Relaxed structures from a DFT study of CO adsorbed on α-cristobalite SiO2(101) with 4.9 single silanols per nm²

They can include metastable forms and reference structures, such as a clean host or a free molecule. Learned potentials proposed many of the starting structures, and made any amorphous part.

A slab (CH16O65Si32), relaxed in r2SCAN+rVV10 with the first 40 atoms held:
114
Lattice="12.8567 0 0 -2.0524 12.6918 0 0 0 25" pbc="T T F"
H 7.08 2.814 5
H 3.353 5.987 5
H -0.375 9.16 5
H 8.755 12.333 5
H 1.73 0.184 5.474
H 10.859 3.357 5.474
H 7.132 6.53 5.474
H 3.405 9.703 5.474
O 5.86 1.102 6.332
O 2.133 4.275 6.332
O 11.262 7.448 6.332
O 7.535 10.621 6.332
Si 6.589 2.542 6.355
Si 2.862 5.715 6.355
Si -0.866 8.888 6.355
Si 8.264 12.061 6.355
Si 2.254 0.294 6.843
O 9.267 0.518 6.773
Si 11.383 3.467 6.843
O 5.539 3.691 6.773
Si 7.656 6.64 6.843
O 1.812 6.864 6.773
Si 3.929 9.813 6.843
O 10.941 10.037 6.773
O 0 2.816 6.898
O 9.129 5.989 6.898
O 5.402 9.162 6.898
O 1.675 12.335 6.898
Si 5.232 0.017 7.345
O 2.383 1.84 7.29
Si 1.505 3.19 7.345
O 11.512 5.013 7.29
Si 10.634 6.363 7.345
O 7.785 8.186 7.29
Si 6.907 9.536 7.345
O 4.058 11.358 7.29
O 7.806 2.577 7.414
O 4.078 5.75 7.414
O 0.351 8.923 7.414
O 9.48 12.096 7.414
Si 9.105 1.718 7.853
O 10.407 2.674 7.864
Si 5.379 4.892 7.853
O 6.679 5.849 7.863
Si 1.652 8.066 7.851
O 2.953 9.022 7.863
Si 10.78 11.237 7.852
O -0.776 12.194 7.863
O 5.254 0.666 8.82
O 1.498 3.826 8.83
O 10.65 7.007 8.822
O 6.926 10.18 8.823
O 8.911 1.14 9.349
O 10.595 10.643 9.343
O 5.192 4.32 9.353
O 1.475 7.493 9.351
O 9.185 5.357 10.246
O 5.462 8.533 10.248
O 1.714 11.721 10.229
Si 4.569 0.435 10.256
O 0.044 2.213 10.306
Si 0.839 3.622 10.288
Si 9.969 6.774 10.26
Si 6.25 9.949 10.264
O 3.561 1.653 10.582
O -0.15 4.853 10.629
O 8.954 7.989 10.582
O 5.234 11.161 10.589
Si 9.383 1.354 10.885
Si 5.666 4.538 10.887
Si 1.947 7.735 10.882
Si 11.063 10.876 10.877
O 10.847 0.732 11.134
O 7.135 3.928 11.144
O -0.323 10.269 11.145
O 9.508 2.923 11.244
O 3.407 7.113 11.163
O 2.072 9.306 11.229
O -1.675 12.448 11.212
O 5.781 6.106 11.255
O 5.723 0.446 11.39
Si 12.389 1.121 11.4
O 2.024 3.646 11.394
Si 8.684 4.302 11.379
O 11.123 6.805 11.391
Si 4.958 7.487 11.386
O 7.408 9.972 11.394
Si 1.22 10.67 11.368
Si 3.337 2.767 11.736
Si 8.732 9.107 11.737
Si 4.997 12.279 11.74
O 8.318 0.586 11.832
O 4.611 3.758 11.835
Si -0.392 5.987 11.766
O 0.883 6.983 11.841
O 10.005 10.099 11.827
O 8.919 4.971 12.845
O 1.457 11.346 12.832
O 12.578 1.708 12.898
O 5.197 8.161 12.851
H 0.627 1.796 13.218
O 2.993 2.049 13.157
H 9.806 4.875 13.216
O -0.724 5.338 13.215
H 6.105 8.121 13.182
O 8.382 8.379 13.152
H 2.366 11.31 13.161
O 4.642 11.553 13.154
H 3.361 1.173 13.32
H 8.802 7.533 13.337
H 5.049 10.699 13.335
H 0.015 4.983 13.723
C 2.211 5.136 14.252
O 3.297 5.423 14.27

A slab (CH16O65Si32), relaxed in r2SCAN+rVV10 with the first 40 atoms held:
114
Lattice="12.8567 0 0 -2.0524 12.6918 0 0 0 25" pbc="T T F"
H 7.08 2.814 5
H 3.353 5.987 5
H -0.375 9.16 5
H 8.755 12.333 5
H 1.73 0.184 5.474
H 10.859 3.357 5.474
H 7.132 6.53 5.474
H 3.405 9.703 5.474
O 5.86 1.102 6.332
O 2.133 4.275 6.332
O 11.262 7.448 6.332
O 7.535 10.621 6.332
Si 6.589 2.542 6.355
Si 2.862 5.715 6.355
Si -0.866 8.888 6.355
Si 8.264 12.061 6.355
Si 2.254 0.294 6.843
O 9.267 0.518 6.773
Si 11.383 3.467 6.843
O 5.539 3.691 6.773
Si 7.656 6.64 6.843
O 1.812 6.864 6.773
Si 3.929 9.813 6.843
O 10.941 10.037 6.773
O 0 2.816 6.898
O 9.129 5.989 6.898
O 5.402 9.162 6.898
O 1.675 12.335 6.898
Si 5.232 0.017 7.345
O 2.383 1.84 7.29
Si 1.505 3.19 7.345
O 11.512 5.013 7.29
Si 10.634 6.363 7.345
O 7.785 8.186 7.29
Si 6.907 9.536 7.345
O 4.058 11.358 7.29
O 7.806 2.577 7.414
O 4.078 5.75 7.414
O 0.351 8.923 7.414
O 9.48 12.096 7.414
Si 9.106 1.72 7.849
Si 5.38 4.893 7.849
O 10.409 2.674 7.863
O 6.68 5.849 7.863
Si 1.649 8.065 7.855
O 2.953 9.019 7.864
Si 10.776 11.238 7.851
O -0.774 12.189 7.865
O 5.261 0.634 8.834
O 1.541 3.808 8.837
O 10.669 7.011 8.819
O 6.91 10.176 8.827
O 8.912 1.153 9.347
O 5.203 4.309 9.345
O 10.543 10.68 9.348
O 1.449 7.498 9.355
O 0.102 2.11 10.236
O 9.219 5.328 10.209
Si 4.609 0.387 10.284
Si 0.879 3.532 10.278
Si 10.002 6.746 10.258
O 5.473 8.526 10.272
Si 6.265 9.939 10.285
O 1.747 11.675 10.278
O 3.595 1.606 10.608
O -0.142 4.732 10.625
O 8.98 7.942 10.604
O 5.258 11.149 10.644
Si 9.411 1.362 10.873
Si 5.696 4.538 10.871
Si 1.933 7.676 10.892
Si 11.058 10.834 10.874
O -0.328 10.197 11.017
O 10.873 0.715 11.086
O 7.162 3.915 11.127
O 3.408 7.059 11.095
O 5.804 6.101 11.239
O 9.555 2.927 11.252
O 2.039 9.234 11.311
O -1.658 12.391 11.31
O 5.758 0.401 11.418
Si 12.413 1.08 11.368
O 2.026 3.519 11.424
Si 8.711 4.298 11.358
O 11.167 6.743 11.38
Si 4.943 7.463 11.381
O 7.448 9.943 11.385
Si 1.195 10.605 11.37
O 8.354 0.618 11.834
Si 3.399 2.733 11.753
O 4.645 3.757 11.826
Si -0.379 5.874 11.752
O 0.896 6.864 11.834
Si 8.749 9.062 11.756
O 10.031 10.046 11.841
Si 5.06 12.279 11.795
O -0.272 1.788 12.83
O 8.924 5.005 12.813
O 5.08 8.092 12.868
O 1.388 11.209 12.867
H 1.155 12.129 13.024
O 3.193 1.994 13.196
H 9.816 4.94 13.182
O -0.739 5.164 13.173
H 5.97 8.259 13.201
O 8.408 8.337 13.169
H 0.56 1.635 13.288
H -0.389 4.279 13.321
H 8.705 7.428 13.285
O 4.955 11.651 13.279
H 4.278 10.988 13.439
H 3.938 2.035 13.802
O 6.153 2.193 14.248
C 7.268 2.357 14.309

A slab (CH16O65Si32), relaxed in r2SCAN+rVV10 with the first 40 atoms held:
114
Lattice="12.8567 0 0 -2.0524 12.6918 0 0 0 25" pbc="T T F"
H 7.08 2.814 5
H 3.353 5.987 5
H -0.375 9.16 5
H 8.755 12.333 5
H 1.73 0.184 5.474
H 10.859 3.357 5.474
H 7.132 6.53 5.474
H 3.405 9.703 5.474
O 5.86 1.102 6.332
O 2.133 4.275 6.332
O 11.262 7.448 6.332
O 7.535 10.621 6.332
Si 6.589 2.542 6.355
Si 2.862 5.715 6.355
Si -0.866 8.888 6.355
Si 8.264 12.061 6.355
Si 2.254 0.294 6.843
O 9.267 0.518 6.773
Si 11.383 3.467 6.843
O 5.539 3.691 6.773
Si 7.656 6.64 6.843
O 1.812 6.864 6.773
Si 3.929 9.813 6.843
O 10.941 10.037 6.773
O 0 2.816 6.898
O 9.129 5.989 6.898
O 5.402 9.162 6.898
O 1.675 12.335 6.898
Si 5.232 0.017 7.345
O 2.383 1.84 7.29
Si 1.505 3.19 7.345
O 11.512 5.013 7.29
Si 10.634 6.363 7.345
O 7.785 8.186 7.29
Si 6.907 9.536 7.345
O 4.058 11.358 7.29
O 7.806 2.577 7.414
O 4.078 5.75 7.414
O 0.351 8.923 7.414
O 9.48 12.096 7.414
Si 9.106 1.719 7.853
O 10.407 2.675 7.864
Si 5.379 4.893 7.851
O 6.68 5.849 7.863
Si 1.651 8.064 7.852
O 2.951 9.021 7.863
Si 10.779 11.237 7.853
O -0.775 12.193 7.864
O 5.225 0.654 8.83
O 1.522 3.835 8.821
O 10.653 7.007 8.823
O 6.928 10.184 8.82
O 1.467 7.471 9.343
O 10.584 10.661 9.349
O 8.92 1.148 9.353
O 5.2 4.32 9.352
O 0.054 2.187 10.246
O 9.186 5.362 10.247
O 5.439 8.55 10.232
Si 4.565 0.45 10.287
Si 0.839 3.603 10.259
Si 9.976 6.777 10.263
Si 6.243 9.955 10.257
O 1.717 11.733 10.305
O 3.576 1.681 10.626
O -0.176 4.818 10.58
O 8.961 7.991 10.588
O 5.236 11.174 10.583
Si 9.392 1.368 10.889
Si 5.672 4.562 10.882
Si 1.931 7.705 10.879
Si 11.056 10.876 10.885
O 10.861 0.759 11.146
O 3.402 7.098 11.15
O -0.337 10.254 11.135
O 7.133 3.942 11.163
O 5.796 6.133 11.229
O 2.049 9.277 11.213
O -1.675 12.445 11.245
O 9.506 2.936 11.256
O 5.749 0.474 11.393
Si 12.41 1.133 11.38
O 1.993 3.634 11.39
Si 8.683 4.316 11.386
O 11.133 6.799 11.394
Si 4.946 7.498 11.37
O 7.397 9.966 11.39
Si 1.206 10.642 11.4
Si -0.399 5.934 11.737
Si 8.724 9.108 11.74
Si 5.011 12.288 11.737
O 8.337 0.588 11.835
Si 3.334 2.813 11.765
O 4.609 3.808 11.841
O 0.872 6.929 11.827
O 9.991 10.107 11.833
O -0.21 1.804 12.845
O 8.921 4.993 12.85
O 5.184 8.172 12.835
O 1.396 11.232 12.897
H 0.678 1.712 13.214
O 2.998 2.162 13.211
H 9.829 4.951 13.182
O -0.749 5.204 13.15
H 6.094 8.138 13.162
O 8.368 8.379 13.153
H 2.301 11.316 13.218
O 4.666 11.57 13.158
H -0.334 4.353 13.329
H 8.771 7.522 13.329
H 5.038 10.697 13.323
H 3.734 1.798 13.717
C 5.939 1.97 14.243
O 7.022 2.269 14.252
